Relaxed structures: P4/mmm FePt(101) on P42/mnm MgH2(101)

2 cells of FePt(101) on 1 of MgH2(101), with [10-1] along [010]; the film is strained by −1.5% and −3.0% in the plane and +2.4% along its normal. The learned potential PET-MAD placed the film on the substrate, for up to three pairs of terminations. DFT then relaxed up to 6 Å on each side of the interface, with the rest of the substrate held and the rest of the film rigid, and the same atoms of each slab alone.

The interface (12 Fe, 32 H, 16 Mg and 12 Pt atoms), relaxed in r2SCAN+rVV10:
72
Lattice="4.4675 0 0 0 5.3745 0 0 0 46.08" pbc="T T F"
H 0.845 2.51 7.129
H 1.387 5.19 7.131
Mg 0.18 0.994 7.948
Mg 2.058 3.679 7.949
H 3.077 2.025 8.598
H 3.623 4.713 8.598
H 0.866 0.812 9.706
H 1.374 3.503 9.709
Mg 2.267 1.924 10.387
Mg 4.435 4.611 10.387
H 3.086 0.348 11.143
H 3.609 3.038 11.147
H 1.389 1.826 12.131
H 0.848 4.51 12.127
Mg 2.234 0.242 12.871
Mg 0 2.93 12.871
H 3.596 1.375 13.628
H 3.106 4.062 13.628
H 1.362 0.137 14.597
H 0.872 2.824 14.597
Mg 0 1.269 15.354
Mg 2.234 3.956 15.354
H 3.106 2.401 16.111
H 3.596 5.088 16.111
H 0.872 1.163 17.081
H 1.362 3.851 17.081
Mg 2.234 2.295 17.838
Mg 0 4.983 17.838
H 3.106 0.74 18.595
H 3.596 3.427 18.595
H 1.362 2.19 19.564
H 0.872 4.877 19.564
Mg 2.234 0.634 20.321
Mg 0 3.322 20.321
H 3.59 1.773 21.084
H 3.127 4.463 21.085
H 1.361 0.518 22.046
H 0.896 3.208 22.047
Mg 4.461 1.66 22.812
Mg 2.273 4.347 22.812
H 3.607 0.124 23.624
H 3.135 2.813 23.625
H 0.956 1.523 24.484
H 1.326 4.212 24.487
Mg 0.159 0.014 25.332
Mg 2.123 2.699 25.33
H 3.291 1.285 25.948
H 3.462 3.969 25.95
Fe 3.358 1.323 27.625
Fe 3.371 4.021 27.624
Pt 1.129 2.673 27.989
Pt 1.144 5.36 27.999
Pt 3.426 2.673 29.914
Pt 3.412 5.36 29.915
Fe 1.164 1.331 30.222
Fe 1.165 4.014 30.223
Fe 4.172 1.326 32.245
Fe 4.173 4.02 32.245
Pt 1.965 2.673 32.314
Pt 1.964 5.36 32.316
Fe 2.632 1.329 34.525
Pt 0.398 2.673 34.525
Fe 2.632 4.016 34.525
Pt 0.398 5.36 34.525
Fe 1.064 1.329 36.776
Pt 3.298 2.673 36.776
Fe 1.064 4.016 36.776
Pt 3.298 5.36 36.776
Fe 3.964 1.329 39.026
Pt 1.73 2.673 39.026
Fe 3.964 4.016 39.026
Pt 1.73 5.36 39.026

The slab of P42/mnm MgH2(101) alone (32 H and 16 Mg atoms), relaxed in r2SCAN+rVV10:
48
Lattice="4.4675 0 0 0 5.3745 0 0 0 32" pbc="T T F"
H 0.845 2.51 6.532
H 1.387 5.19 6.535
Mg 0.18 0.994 7.351
Mg 2.058 3.679 7.352
H 3.077 2.025 8.002
H 3.623 4.713 8.002
H 0.866 0.812 9.11
H 1.374 3.503 9.112
Mg 2.267 1.924 9.791
Mg 4.435 4.611 9.791
H 3.086 0.348 10.546
H 3.609 3.038 10.551
H 1.389 1.826 11.534
H 0.848 4.51 11.531
Mg 2.234 0.242 12.274
Mg 0 2.93 12.274
H 3.596 1.375 13.031
H 3.106 4.062 13.031
H 1.362 0.137 14.001
H 0.872 2.824 14.001
Mg 0 1.269 14.758
Mg 2.234 3.956 14.758
H 3.106 2.401 15.515
H 3.596 5.088 15.515
H 0.872 1.163 16.484
H 1.362 3.851 16.484
Mg 2.234 2.295 17.241
Mg 0 4.983 17.241
H 3.106 0.74 17.998
H 3.596 3.427 17.998
H 1.362 2.19 18.968
H 0.872 4.877 18.968
Mg 2.234 0.634 19.725
Mg 0 3.322 19.725
H 3.615 1.744 20.474
H 3.083 4.43 20.47
H 1.375 0.527 21.452
H 0.855 3.215 21.451
Mg 0.03 1.64 22.205
Mg 2.199 4.327 22.207
H 3.596 0.066 22.89
H 3.1 2.757 22.89
H 0.842 1.543 23.999
H 1.391 4.229 24
Mg 2.418 2.565 24.644
Mg 4.286 5.252 24.64
H 3.084 1.058 25.464
H 3.616 3.747 25.468

The strained slab of P4/mmm FePt(101) alone (12 Fe and 12 Pt atoms), relaxed in r2SCAN+rVV10:
24
Lattice="4.4675 0 0 0 5.3745 0 0 0 25.6" pbc="T T F"
Fe 3.836 1.279 7.073
Fe 3.836 3.966 7.072
Pt 1.612 2.622 7.391
Pt 1.612 5.31 7.391
Pt 3.899 2.622 9.333
Pt 3.899 5.31 9.334
Fe 1.645 1.279 9.614
Fe 1.645 3.966 9.614
Fe 0.205 1.279 11.654
Pt 2.46 2.622 11.719
Fe 0.205 3.966 11.654
Pt 2.46 5.31 11.72
Fe 3.121 1.279 13.925
Pt 0.888 2.622 13.925
Fe 3.121 3.966 13.925
Pt 0.888 5.31 13.925
Fe 1.554 1.279 16.176
Pt 3.788 2.622 16.176
Fe 1.554 3.966 16.176
Pt 3.788 5.31 16.176
Fe 4.454 1.279 18.427
Pt 2.22 2.622 18.427
Fe 4.454 3.966 18.427
Pt 2.22 5.31 18.427
